Relaxed crystal structures

Y5Ir4Si10 (P4/mbm), relaxed in r2SCAN:
{"group": "P4/mbm", "cell": {"a": 12.61, "c": 4.264}, "sites": [["Y", "2a", 0, 0, 0], ["Y", "4h", 0.1144, 0.6144, 0.5], ["Y", "4h", 0.3248, 0.8248, 0.5], ["Ir", "8i", 0.02, 0.2442, 0], ["Si", "4g", 0.4333, 0.9333, 0], ["Si", "8i", 0.1637, 0.7986, 0], ["Si", "8j", 0.0021, 0.1576, 0.5]]}

Ir4Si5 (P21/m), relaxed in r2SCAN:
{"group": "P2_1/m", "cell": {"a": 5.912, "b": 3.622, "c": 12.376, "beta": 100.14}, "sites": [["Ir", "2e", 0.1043, 0.25, 0.2733], ["Ir", "2e", 0.2177, 0.25, 0.0489], ["Ir", "2e", 0.2948, 0.25, 0.7306], ["Ir", "2e", 0.2995, 0.25, 0.5009], ["Si", "2e", 0.0296, 0.25, 0.8583], ["Si", "2e", 0.4677, 0.25, 0.2246], ["Si", "2e", 0.4944, 0.25, 0.922], ["Si", "2e", 0.6438, 0.25, 0.6371], ["Si", "2e", 0.8917, 0.25, 0.4256]]}

Y4Ir7Si6 (Im-3m), relaxed in r2SCAN:
{"group": "Im-3m", "cell": {"a": 8.258}, "sites": [["Y", "8c", 0.25, 0.25, 0.25], ["Ir", "2a", 0, 0, 0], ["Ir", "12d", 0.25, 0, 0.5], ["Si", "12e", 0.3283, 0, 0]]}
